Relaxed crystal structures

SrCa3O4 (Pm-3m), relaxed in r2SCANh:
{"group": "Pm-3m", "cell": {"a": 4.894}, "sites": [["Sr", "1a", 0, 0, 0], ["Ca", "3c", 0, 0.5, 0.5], ["O", "1b", 0.5, 0.5, 0.5], ["O", "3d", 0.5, 0, 0]]}

SrCa3O4 (Cmmm), relaxed in r2SCANh:
{"group": "Cmmm", "cell": {"a": 9.77, "b": 6.913, "c": 3.452}, "sites": [["Sr", "2a", 0, 0, 0], ["Ca", "2b", 0.5, 0, 0], ["Ca", "4f", 0.25, 0.25, 0.5], ["O", "4g", 0.2548, 0, 0], ["O", "4j", 0, 0.2602, 0.5]]}

Ca2NbO4 (Pbam), relaxed in r2SCANh:
{"group": "Pbam", "cell": {"a": 5.701, "b": 9.569, "c": 3.287}, "sites": [["Ca", "4g", 0.0719, 0.3216, 0], ["Nb", "2b", 0, 0, 0.5], ["O", "4g", 0.2294, 0.0474, 0], ["O", "4h", 0.1313, 0.8094, 0.5]]}

Ca2NbO4 (Pbca), relaxed in r2SCANh:
{"group": "Pbca", "cell": {"a": 5.606, "b": 5.833, "c": 11.467}, "sites": [["Ca", "8c", 0.0018, 0.0672, 0.3513], ["Nb", "4a", 0, 0, 0], ["O", "8c", 0.1996, 0.2978, 0.0352], ["O", "8c", 0.9007, 0.9687, 0.1657]]}

Ca2SnO4 (Pbca), no spin, relaxed in r2SCANh:
{"group": "Pbca", "cell": {"a": 5.585, "b": 5.74, "c": 11.734}, "sites": [["Ca", "8c", 0.0084, 0.0593, 0.3468], ["Sn", "4a", 0, 0, 0], ["O", "8c", 0.1986, 0.2982, 0.036], ["O", "8c", 0.9081, 0.9636, 0.1667]]}

Ca2NbO4 (Pbam), relaxed in r2SCANh:
{"group": "Pbam", "cell": {"a": 5.785, "b": 9.706, "c": 6.276}, "sites": [["Ca", "4g", 0.0776, 0.3207, 0], ["Ca", "4h", 0.0733, 0.325, 0.5], ["Nb", "4e", 0, 0, 0.2286], ["O", "4g", 0.2536, 0.0502, 0], ["O", "4h", 0.2254, 0.0449, 0.5], ["O", "8i", 0.1232, 0.8111, 0.2465]]}

SrCa4O5 (C2/m), relaxed in r2SCANh:
{"group": "C2/m", "cell": {"a": 11.413, "b": 3.435, "c": 8.439, "beta": 119.49}, "sites": [["Sr", "2a", 0, 0, 0], ["Ca", "4i", 0.198, 0, 0.7963], ["Ca", "4i", 0.399, 0, 0.5952], ["O", "2c", 0, 0, 0.5], ["O", "4i", 0.2038, 0, 0.3081], ["O", "4i", 0.3951, 0, 0.1073]]}
